Relaxed structures: Fd-3m C(110) on R3m InSe(0001)

8 cells of C(110) on 5 of InSe(0001), with [001] along [10-10]; the film is strained by −0.1% and −2.1% in the plane and +0.4% along its normal. The learned potential PET-MAD placed the film on the substrate, for up to three pairs of terminations. DFT then relaxed up to 6 Å on each side of the interface, with the rest of the substrate held and the rest of the film rigid, and the same atoms of each slab alone.

The interface (C176H16In30Se30), relaxed in r2SCAN+rVV10:
252
Lattice="0 6.9663 0 -10.055 -3.4832 0 0 0 51.84" pbc="T T F"
Se -10.05 -3.477 6.721
Se -8.039 0.006 6.721
Se -4.017 0.006 6.721
Se -6.028 3.489 6.721
Se -2.006 3.489 6.721
In -10.05 -1.155 7.994
In -6.028 -1.155 7.994
In -8.039 2.328 7.994
In -4.017 2.328 7.994
In -2.006 5.812 7.994
In -6.033 -1.161 10.789
In -8.044 2.322 10.789
In -4.022 2.322 10.789
In 0 2.322 10.789
In -2.011 5.805 10.789
Se -8.044 0 12.06
Se -4.022 0 12.06
Se 0 0 12.06
Se -6.033 3.483 12.06
Se -2.011 3.483 12.06
Se -6.033 -1.161 15.164
Se -8.044 2.322 15.164
Se -4.022 2.322 15.164
Se 0 2.322 15.164
Se -2.011 5.805 15.164
In -8.044 -2.322 16.434
In -6.033 1.161 16.434
In -2.011 1.161 16.434
In -4.022 4.644 16.434
In 0 4.644 16.434
In -8.044 -2.322 19.221
In -6.033 1.161 19.221
In -2.011 1.161 19.221
In -4.022 4.644 19.221
In 0 4.644 19.221
Se -6.033 -1.161 20.492
Se -8.044 2.322 20.492
Se -4.022 2.322 20.492
Se 0 2.322 20.492
Se -2.011 5.805 20.492
Se -8.044 -2.322 23.596
Se -6.033 1.161 23.596
Se -2.011 1.161 23.596
Se -4.022 4.644 23.596
Se 0 4.644 23.596
In -8.044 0.003 24.86
In -4.022 0.001 24.869
In 0.001 0.002 24.863
In -6.034 3.486 24.864
In -2.01 3.484 24.868
In -8.041 0.021 27.649
In -10.051 -3.467 27.653
In -4.02 0.011 27.668
In -6.032 3.501 27.658
In -2.007 3.492 27.666
Se -8.044 -2.289 28.921
Se -10.05 1.183 28.923
Se -6.034 1.186 28.927
Se -2.003 1.167 28.932
Se -4.019 4.652 28.934
C -8.119 -0.889 31.712
C -5.603 -0.893 31.708
C -3.094 -0.892 31.712
C -9.377 -0.215 31.712
C -6.859 -0.215 31.713
C -4.349 -0.211 31.708
C -1.835 -0.217 31.713
C -8.119 2.589 31.708
C -5.607 2.595 31.713
C -3.088 2.592 31.709
C -0.578 2.59 31.71
C -9.374 3.271 31.71
C -6.865 3.27 31.71
C -4.346 3.266 31.713
C -1.833 3.272 31.708
C -0.576 6.076 31.711
C -9.375 -2.7 32.798
C -8.119 -1.888 32.795
C -5.606 -1.887 32.8
C -9.374 0.783 32.798
C -6.862 0.783 32.797
C -4.348 0.784 32.8
C -1.834 0.783 32.796
C -8.119 1.595 32.799
C -5.605 1.597 32.797
C -3.093 1.595 32.798
C -0.577 1.595 32.799
C -6.86 4.266 32.799
C -4.348 4.266 32.795
C -1.834 4.266 32.799
C -3.091 5.079 32.798
C -0.579 5.077 32.796
C -8.119 -0.986 34.09
C -5.606 -0.984 34.092
C -3.093 -0.984 34.092
C -9.377 -0.12 34.092
C -6.863 -0.119 34.092
C -4.35 -0.118 34.092
C -1.835 -0.12 34.091
C -8.121 2.497 34.091
C -5.606 2.499 34.091
C -3.091 2.498 34.091
C -0.58 2.497 34.091
C -9.377 3.365 34.092
C -6.864 3.363 34.092
C -4.349 3.365 34.09
C -1.836 3.365 34.092
C -0.577 5.98 34.09
C -9.377 -2.728 35.35
C -8.12 -1.858 35.35
C -5.606 -1.858 35.35
C -9.377 0.755 35.35
C -6.863 0.755 35.35
C -4.349 0.755 35.35
C -1.835 0.755 35.35
C -8.12 1.625 35.35
C -5.606 1.625 35.35
C -3.092 1.625 35.35
C -0.579 1.625 35.35
C -6.863 4.238 35.35
C -4.349 4.238 35.35
C -1.835 4.238 35.35
C -3.092 5.109 35.35
C -0.579 5.109 35.35
C -8.12 -0.987 36.612
C -5.606 -0.987 36.612
C -3.092 -0.987 36.612
C -9.377 -0.116 36.612
C -6.863 -0.116 36.612
C -4.349 -0.116 36.612
C -1.835 -0.116 36.612
C -8.12 2.496 36.612
C -5.606 2.496 36.612
C -3.092 2.496 36.612
C -0.579 2.496 36.612
C -9.377 3.367 36.612
C -6.863 3.367 36.612
C -4.349 3.367 36.612
C -1.835 3.367 36.612
C -0.579 5.979 36.612
C -9.377 -2.728 37.875
C -8.12 -1.858 37.875
C -5.606 -1.858 37.875
C -9.377 0.755 37.875
C -6.863 0.755 37.875
C -4.349 0.755 37.875
C -1.835 0.755 37.875
C -8.12 1.625 37.875
C -5.606 1.625 37.875
C -3.092 1.625 37.875
C -0.579 1.625 37.875
C -6.863 4.238 37.875
C -4.349 4.238 37.875
C -1.835 4.238 37.875
C -3.092 5.109 37.875
C -0.579 5.109 37.875
C -8.12 -0.987 39.138
C -5.606 -0.987 39.138
C -3.092 -0.987 39.138
C -9.377 -0.116 39.138
C -6.863 -0.116 39.138
C -4.349 -0.116 39.138
C -1.835 -0.116 39.138
C -8.12 2.496 39.138
C -5.606 2.496 39.138
C -3.092 2.496 39.138
C -0.579 2.496 39.138
C -9.377 3.367 39.138
C -6.863 3.367 39.138
C -4.349 3.367 39.138
C -1.835 3.367 39.138
C -0.579 5.979 39.138
C -9.377 -2.728 40.401
C -8.12 -1.858 40.401
C -5.606 -1.858 40.401
C -9.377 0.755 40.401
C -6.863 0.755 40.401
C -4.349 0.755 40.401
C -1.835 0.755 40.401
C -8.12 1.625 40.401
C -5.606 1.625 40.401
C -3.092 1.625 40.401
C -0.579 1.625 40.401
C -6.863 4.238 40.401
C -4.349 4.238 40.401
C -1.835 4.238 40.401
C -3.092 5.109 40.401
C -0.579 5.109 40.401
C -8.12 -0.987 41.659
C -5.606 -0.987 41.659
C -3.092 -0.987 41.659
C -9.377 -0.115 41.658
C -6.863 -0.115 41.658
C -4.349 -0.115 41.658
C -1.835 -0.115 41.658
C -8.12 2.496 41.659
C -5.606 2.496 41.659
C -3.092 2.496 41.659
C -0.579 2.496 41.659
C -9.377 3.368 41.658
C -6.863 3.368 41.658
C -4.349 3.368 41.658
C -1.835 3.368 41.658
C -0.579 5.979 41.659
C -9.376 -2.726 42.918
C -8.12 -1.859 42.918
C -5.606 -1.859 42.918
C -9.376 0.757 42.918
C -6.862 0.757 42.918
C -4.349 0.757 42.918
C -1.835 0.757 42.918
C -8.12 1.624 42.918
C -5.606 1.624 42.918
C -3.092 1.624 42.918
C -0.578 1.624 42.918
C -6.862 4.24 42.918
C -4.349 4.24 42.918
C -1.835 4.24 42.918
C -3.092 5.107 42.918
C -0.578 5.107 42.918
C -8.119 -0.972 44.156
C -5.606 -0.972 44.156
C -3.092 -0.972 44.156
C -9.377 -0.13 44.155
C -6.863 -0.129 44.155
C -4.349 -0.129 44.155
C -1.835 -0.13 44.155
C -8.119 2.511 44.156
C -5.606 2.511 44.156
C -3.092 2.511 44.156
C -0.578 2.511 44.156
C -9.377 3.354 44.155
C -6.863 3.354 44.155
C -4.349 3.354 44.155
C -1.835 3.354 44.155
C -0.578 5.994 44.156
H -9.376 -3.004 45.059
H -8.12 -1.578 45.061
H -5.606 -1.578 45.061
H -9.376 0.479 45.059
H -6.862 0.479 45.059
H -4.348 0.479 45.059
H -1.835 0.479 45.059
H -8.12 1.905 45.061
H -5.606 1.905 45.061
H -3.092 1.905 45.061
H -0.579 1.905 45.061
H -6.862 3.962 45.059
H -4.348 3.963 45.059
H -1.835 3.962 45.059
H -3.092 5.388 45.061
H -0.579 5.388 45.061

The strained slab of Fd-3m C(110) alone (C176H16), relaxed in r2SCAN+rVV10:
192
Lattice="0 6.9663 0 -10.055 -3.4832 0 0 0 26.88" pbc="T T F"
C -8.124 -0.863 6.782
C -5.61 -0.861 6.788
C -3.093 -0.861 6.787
C -9.38 -0.187 6.779
C -6.867 -0.186 6.786
C -4.351 -0.187 6.789
C -1.835 -0.186 6.784
C -8.126 2.617 6.78
C -5.609 2.619 6.789
C -3.093 2.618 6.785
C -0.582 2.619 6.78
C -9.38 3.297 6.779
C -6.867 3.293 6.784
C -4.35 3.294 6.79
C -1.837 3.297 6.782
C -0.58 6.1 6.78
C -9.381 -2.67 7.857
C -8.125 -1.864 7.859
C -5.609 -1.864 7.863
C -9.381 0.812 7.858
C -6.867 0.815 7.864
C -4.35 0.817 7.864
C -1.838 0.814 7.861
C -8.125 1.618 7.858
C -5.609 1.617 7.864
C -3.094 1.62 7.862
C -0.583 1.618 7.857
C -6.867 4.297 7.859
C -4.351 4.299 7.864
C -1.836 4.297 7.859
C -3.093 5.102 7.861
C -0.581 5.103 7.858
C -8.119 2.524 9.15
C -0.576 2.524 9.149
C -1.831 3.392 9.15
C -0.576 6.008 9.149
C -8.12 -0.958 9.15
C -5.606 -0.957 9.152
C -3.09 -0.957 9.151
C -9.376 -0.091 9.152
C -6.863 -0.093 9.153
C -4.349 -0.094 9.152
C -1.833 -0.092 9.151
C -5.608 2.527 9.153
C -3.088 2.527 9.152
C -9.375 3.392 9.151
C -6.865 3.392 9.152
C -4.349 3.388 9.152
C -9.377 -2.702 10.408
C -8.12 -1.831 10.408
C -5.606 -1.831 10.408
C -9.377 0.782 10.408
C -6.863 0.781 10.408
C -4.349 0.781 10.408
C -1.836 0.781 10.408
C -8.12 1.652 10.408
C -5.606 1.652 10.408
C -3.093 1.652 10.408
C -0.579 1.652 10.408
C -6.863 4.265 10.408
C -4.349 4.265 10.408
C -1.836 4.265 10.408
C -3.092 5.135 10.408
C -0.579 5.135 10.408
C -8.12 -0.96 11.67
C -5.606 -0.96 11.67
C -3.093 -0.96 11.67
C -9.377 -0.089 11.67
C -6.863 -0.089 11.67
C -4.349 -0.089 11.67
C -1.836 -0.089 11.67
C -8.12 2.523 11.67
C -5.606 2.523 11.67
C -3.093 2.523 11.67
C -0.579 2.523 11.67
C -9.377 3.394 11.67
C -6.863 3.394 11.67
C -4.349 3.394 11.67
C -1.836 3.394 11.67
C -0.579 6.006 11.67
C -9.377 -2.702 12.933
C -8.12 -1.831 12.933
C -5.606 -1.831 12.933
C -9.377 0.782 12.933
C -6.863 0.781 12.933
C -4.349 0.781 12.933
C -1.836 0.781 12.933
C -8.12 1.652 12.933
C -5.606 1.652 12.933
C -3.093 1.652 12.933
C -0.579 1.652 12.933
C -6.863 4.265 12.933
C -4.349 4.265 12.933
C -1.836 4.265 12.933
C -3.092 5.135 12.933
C -0.579 5.135 12.933
C -8.12 -0.96 14.196
C -5.606 -0.96 14.196
C -3.093 -0.96 14.196
C -9.377 -0.089 14.196
C -6.863 -0.089 14.196
C -4.349 -0.089 14.196
C -1.836 -0.089 14.196
C -8.12 2.523 14.196
C -5.606 2.523 14.196
C -3.093 2.523 14.196
C -0.579 2.523 14.196
C -9.377 3.394 14.196
C -6.863 3.394 14.196
C -4.349 3.394 14.196
C -1.836 3.394 14.196
C -0.579 6.006 14.196
C -9.377 -2.702 15.459
C -8.12 -1.831 15.459
C -5.606 -1.831 15.459
C -9.377 0.782 15.459
C -6.863 0.781 15.459
C -4.349 0.781 15.459
C -1.836 0.781 15.459
C -8.12 1.652 15.459
C -5.606 1.652 15.459
C -3.093 1.652 15.459
C -0.579 1.652 15.459
C -6.863 4.265 15.459
C -4.349 4.265 15.459
C -1.836 4.265 15.459
C -3.092 5.135 15.459
C -0.579 5.135 15.459
C -8.12 -0.96 16.717
C -5.606 -0.96 16.717
C -3.093 -0.96 16.717
C -9.377 -0.088 16.716
C -6.863 -0.088 16.716
C -4.349 -0.088 16.716
C -1.836 -0.088 16.716
C -8.12 2.523 16.717
C -5.606 2.523 16.717
C -3.093 2.523 16.717
C -0.579 2.523 16.717
C -9.377 3.395 16.716
C -6.863 3.395 16.716
C -4.349 3.395 16.716
C -1.836 3.395 16.716
C -0.579 6.006 16.717
C -9.377 -2.699 17.976
C -8.12 -1.832 17.976
C -5.606 -1.832 17.976
C -9.377 0.784 17.976
C -6.863 0.784 17.976
C -4.349 0.784 17.976
C -1.835 0.784 17.976
C -8.12 1.651 17.976
C -5.606 1.651 17.976
C -3.092 1.651 17.976
C -0.579 1.651 17.976
C -6.863 4.267 17.976
C -4.349 4.267 17.976
C -1.835 4.267 17.976
C -3.092 5.134 17.976
C -0.579 5.134 17.976
C -8.12 -0.945 19.213
C -5.606 -0.945 19.213
C -3.092 -0.945 19.213
C -9.377 -0.103 19.213
C -6.863 -0.103 19.213
C -4.349 -0.103 19.213
C -1.836 -0.103 19.213
C -8.12 2.538 19.213
C -5.606 2.538 19.213
C -3.092 2.538 19.213
C -0.578 2.538 19.213
C -9.377 3.381 19.213
C -6.863 3.38 19.213
C -4.349 3.38 19.213
C -1.836 3.381 19.213
C -0.578 6.021 19.213
H -9.376 -2.977 20.117
H -8.12 -1.551 20.119
H -5.606 -1.551 20.119
H -9.376 0.506 20.117
H -6.862 0.506 20.117
H -4.349 0.506 20.117
H -1.835 0.506 20.117
H -8.12 1.932 20.119
H -5.606 1.932 20.119
H -3.093 1.932 20.119
H -0.579 1.932 20.119
H -6.862 3.989 20.117
H -4.349 3.989 20.117
H -1.835 3.989 20.117
H -3.093 5.415 20.119
H -0.579 5.415 20.119
